Relaxed structures: V(110) on Ta2O5(111) (B-type pentoxide structure)

The metal film is strained to fit the substrate, and the learned potential PET-MAD placed it. DFT then relaxed the substrate's upper half and the film's two nearest planes, with the rest of the film rigid.

The substrate's slab alone (30 O and 12 Ta atoms), relaxed in r2SCAN+rVV10:
42
Lattice="6.8346 0 0 -0.4528 7.3254 0 0 0 27.9779" pbc="T T F"
O 2.643 1.044 5.5
O 0.061 6.979 5.936
O 2.413 4.797 5.952
O 0.587 2.85 6.247
Ta 2.49 2.67 6.421
O 4.475 2.781 6.409
Ta 2.071 6.576 6.381
O 3.934 6.971 7.013
O 5.806 4.953 7.202
Ta 5.79 6.835 7.433
Ta 5.96 3.128 7.468
O 1.188 6.394 7.989
O 2.382 2.05 8.138
O 6.637 1.28 8.318
O 0.588 3.772 9.036
O 4.845 3.111 9.109
O 5.779 6.126 9.492
Ta 1.219 1.891 9.84
O 2.915 5.445 9.83
Ta 1.007 5.528 9.813
O 1.555 0.135 10.263
O 4.431 0.711 10.404
O 2.632 2.699 10.835
Ta 4.566 2.664 10.826
Ta 4.349 6.279 10.81
O 6.557 2.119 11.061
O 0.635 5.052 11.563
O 4.914 4.396 11.656
O 5.672 6.856 12.308
O 3.086 6.137 12.485
O 4.504 1.79 12.826
O 1.656 1.267 13.086
Ta 6.525 1.279 13.229
Ta 6.373 5.016 13.225
O 6.575 3.215 13.562
Ta 3.114 1.74 14.062
Ta 2.975 5.638 14.206
O 0.996 5.576 14.255
O 4.848 5.32 14.394
O 2.872 3.531 14.556
O 6.285 0.8 14.877
O 3.369 0.105 15.022

The strained film alone (32 V atoms), relaxed in r2SCAN+rVV10:
32
Lattice="6.8346 0 0 -0.4528 7.3254 0 0 0 27.9779" pbc="T T F"
V 0.438 1.756 16.148
V 2.915 2.721 16.117
V 6.165 6.327 16.13
V 4.765 0.859 16.212
V 5.416 3.627 16.152
V 1.12 4.515 16.185
V 3.664 5.405 16.152
V 1.787 7.308 16.177
V 0.099 0.387 18.133
V 2.606 1.318 18.137
V 5.104 2.228 18.145
V 0.781 3.133 18.139
V 3.289 4.058 18.131
V 5.806 4.97 18.133
V 1.477 5.888 18.144
V 3.982 6.797 18.135
V 4.773 0.846 20.244
V 0.445 1.761 20.244
V 2.951 2.677 20.244
V 5.458 3.593 20.244
V 1.129 4.508 20.244
V 3.636 5.424 20.244
V 6.142 6.34 20.244
V 1.814 7.255 20.244
V 0.103 0.388 22.348
V 2.609 1.304 22.348
V 5.115 2.219 22.348
V 0.787 3.135 22.348
V 3.294 4.051 22.348
V 5.8 4.966 22.348
V 1.472 5.882 22.348
V 3.978 6.798 22.348

The substrate's slab alone (30 O and 12 Ta atoms), relaxed in r2SCAN+rVV10:
42
Lattice="6.8346 0 0 -0.4528 7.3254 0 0 0 27.9779" pbc="T T F"
O 2.643 1.044 5.5
O 0.061 6.979 5.936
O 2.413 4.797 5.952
O 0.587 2.85 6.247
Ta 2.49 2.67 6.421
O 4.475 2.781 6.409
Ta 2.071 6.576 6.381
O 3.934 6.971 7.013
O 5.806 4.953 7.202
Ta 5.79 6.835 7.433
Ta 5.96 3.128 7.468
O 1.188 6.394 7.989
O 2.382 2.05 8.138
O 6.637 1.28 8.318
O 0.588 3.772 9.036
O 4.845 3.111 9.109
O 5.779 6.126 9.492
Ta 1.219 1.891 9.84
O 2.915 5.445 9.83
Ta 1.007 5.528 9.813
O 1.555 0.135 10.263
O 4.431 0.711 10.404
O 2.602 2.733 10.811
Ta 4.529 2.683 10.839
Ta 4.335 6.288 10.827
O 6.577 2.06 11.168
O 4.949 4.407 11.632
O 0.685 5.067 11.561
O 5.734 6.898 12.345
O 3.158 6.123 12.532
O 4.341 1.796 12.663
Ta 6.573 1.354 13.222
Ta 6.421 5.06 13.211
O 6.568 3.235 13.467
O 1.595 1.213 13.639
Ta 3.052 5.515 14.248
Ta 3.457 1.607 14.268
O 1.064 5.409 14.27
O 4.954 5.336 14.426
O 5.471 1.205 14.716
O 3.12 3.386 14.706
O 2.893 7.147 15.161

The strained film alone (32 V atoms), relaxed in r2SCAN+rVV10:
32
Lattice="6.8346 0 0 -0.4528 7.3254 0 0 0 27.9779" pbc="T T F"
V 3.363 0.642 17.433
V 5.87 1.558 17.433
V 1.542 2.474 17.433
V 4.048 3.389 17.433
V 6.554 4.305 17.433
V 2.226 5.221 17.433
V 4.732 6.136 17.433
V 0.404 7.052 17.433
V 5.527 0.185 19.415
V 1.199 1.101 19.415
V 3.705 2.017 19.415
V 6.212 2.932 19.415
V 1.884 3.848 19.415
V 4.39 4.764 19.415
V 0.062 5.679 19.415
V 2.568 6.595 19.415
V 3.364 0.644 21.515
V 5.87 1.56 21.515
V 1.542 2.476 21.515
V 4.049 3.391 21.515
V 6.555 4.307 21.515
V 2.227 5.223 21.515
V 4.733 6.138 21.515
V 0.405 7.054 21.515
V 5.528 0.187 23.619
V 1.2 1.102 23.619
V 3.706 2.018 23.619
V 6.213 2.934 23.619
V 1.885 3.849 23.619
V 4.391 4.765 23.619
V 0.063 5.681 23.619
V 2.569 6.596 23.619
